Relaxed point defects in InBr (Cmcm)

Each is one defect in a periodic cell, named by the atoms that it adds and removes. Nearby atoms may have rearranged, and its site needn't be the most stable one. Unless it was free, the lattice is the bulk crystal's, which may come from another functional.

One interstitial H atom (Br24HIn24, charge +1), loosely relaxed in r2SCAN:
49
Lattice="0 -12.4252 0 -6.8634 -6.2126 9.1582 -6.8634 -6.2126 -9.1582" pbc="T T T"
H -6.457 -18.256 -8.022
In -7.383 -16.8 -8.016
Br -6.727 -14.315 -8.018
Br -8.986 -16.786 -5.963
Br -6.833 -10.586 -5.71
In -6.628 -7.579 -5.7
Br -4.618 -4.25 -5.691
In -9.01 -13.554 -5.53
Br -9.087 -20.567 -3.472
In -4.862 -11.186 -3.481
Br -6.853 -14.311 -3.414
In -6.897 -17.318 -3.335
In -9.327 -11.054 -3.315
Br -4.448 -8.213 -3.321
In -2.147 -7.347 -1.339
In -11.088 -19.904 -1.184
Br -11.479 -10.457 -1.188
Br -6.952 -10.52 -1.154
Br -9.146 -16.741 -1.146
In -8.969 -13.766 -1.134
In -4.346 -13.732 -1.131
In -6.616 -7.53 -1.083
Br -4.584 -4.3 -1.144
Br -2.124 -10.573 -0.906
Br -9.092 -20.576 1.142
In -11.499 -17.334 1.142
In -7.066 -17.316 1.144
Br -11.394 -14.398 1.14
Br -6.849 -14.335 1.145
Br -2.175 -14.328 1.142
In -9.459 -11.151 1.142
In -4.957 -11.164 1.144
Br -4.552 -8.164 1.145
In -2.477 -4.888 1.143
Br -9.151 -16.739 3.431
In -8.967 -13.764 3.417
In -4.341 -13.734 3.41
Br -6.954 -10.52 3.442
In -6.615 -7.526 3.37
Br -4.582 -4.301 3.432
In -11.094 -19.908 3.466
In -6.898 -17.315 5.624
In -9.332 -11.054 5.604
Br -4.445 -8.217 5.607
Br -6.855 -14.308 5.697
Br -9.093 -20.567 5.756
In -4.87 -11.188 5.761
Br -6.836 -10.588 7.991
In -6.626 -7.578 7.982

One interstitial H atom (Br24HIn24, charge -1), relaxed in r2SCAN:
49
Lattice="0 -12.4252 0 -6.8634 -6.2126 9.1582 -6.8634 -6.2126 -9.1582" pbc="T T T"
Br -6.82 -14.358 -8.11
In -6.942 -17.272 -7.949
In -6.856 -7.563 -5.868
Br -9.125 -16.659 -5.78
In -8.912 -13.709 -5.791
In -4.414 -13.727 -5.794
Br -6.898 -10.553 -5.748
Br -4.615 -4.329 -5.665
Br -9.081 -20.584 -3.436
In -7.025 -17.349 -3.435
Br -6.854 -14.321 -3.435
In -9.436 -11.157 -3.435
In -4.92 -11.108 -3.432
Br -4.877 -8.091 -3.433
In -2.193 -7.857 -1.653
Br -4.614 -4.327 -1.207
In -11.151 -19.975 -1.094
Br -9.125 -16.66 -1.09
In -8.914 -13.711 -1.079
In -4.416 -13.726 -1.077
Br -6.898 -10.551 -1.121
Br -11.349 -10.559 -1.038
In -6.856 -7.56 -0.998
Br -2.48 -10.705 -0.811
In -11.693 -17.302 1.014
In -2.481 -5.088 0.956
Br -2.188 -2.035 0.979
In -6.942 -17.276 1.083
Br -11.484 -14.292 1.113
Br -6.817 -14.36 1.236
Br -4.623 -8.079 1.179
In -9.34 -11.303 1.338
In -4.828 -11.088 1.273
Br -9.049 -8.249 1.31
Br -9.334 -16.926 3.1
Br -4.487 -4.341 3.326
In -4.291 -13.757 3.379
In -6.666 -7.335 3.501
Br -6.881 -10.441 3.617
In -9.067 -14.079 3.928
Br -9.229 -20.457 5.723
In -7.55 -17.006 5.726
H -8.85 -15.319 5.718
Br -6.2 -14.17 5.722
In -9.166 -11.023 5.724
In -4.669 -11.025 5.724
Br -4.5 -8 5.724
Br -6.882 -10.438 7.829
In -6.662 -7.329 7.949

One interstitial H atom (Br24HIn24, atomic moments summing to 0.6 μB), loosely relaxed in r2SCAN:
49
Lattice="0 -12.4252 0 -6.8634 -6.2126 9.1582 -6.8634 -6.2126 -9.1582" pbc="T T T"
In -6.923 -16.744 -8.014
Br -6.864 -13.86 -8.02
H -6.812 -6.198 -8.015
In -6.666 -7.415 -5.962
Br -9.006 -16.756 -5.893
Br -4.649 -4.302 -5.826
In -4.283 -13.669 -5.708
Br -6.895 -10.517 -5.726
In -8.986 -13.694 -5.596
Br -6.808 -14.348 -3.457
In -4.835 -11.105 -3.496
Br -9.126 -20.561 -3.401
In -7.006 -17.383 -3.428
In -9.351 -11.076 -3.408
Br -4.462 -8.179 -3.397
In -2.131 -7.485 -1.272
In -11.147 -19.885 -1.166
Br -9.103 -16.768 -1.173
In -8.914 -13.775 -1.156
In -4.358 -13.742 -1.18
Br -6.866 -10.516 -1.154
Br -4.598 -4.304 -1.209
In -6.596 -7.543 -1.15
Br -11.512 -10.514 -1.048
Br -2.143 -10.547 -0.979
Br -9.078 -20.563 1.142
In -11.702 -17.39 1.139
In -7.055 -17.348 1.144
Br -11.311 -14.404 1.142
Br -6.79 -14.369 1.143
Br -2.281 -14.395 1.143
In -9.296 -11.134 1.143
In -4.729 -11.142 1.142
Br -4.527 -8.154 1.143
In -2.496 -4.959 1.145
In -8.911 -13.774 3.438
Br -6.864 -10.517 3.439
In -6.592 -7.542 3.438
Br -9.104 -16.764 3.455
In -4.359 -13.744 3.46
Br -4.601 -4.303 3.492
Br -9.127 -20.559 5.682
In -7.014 -17.382 5.712
Br -6.813 -14.347 5.742
In -9.342 -11.072 5.699
Br -4.46 -8.186 5.679
In -4.834 -11.106 5.781
Br -6.896 -10.517 8.007
In -6.661 -7.415 8.245
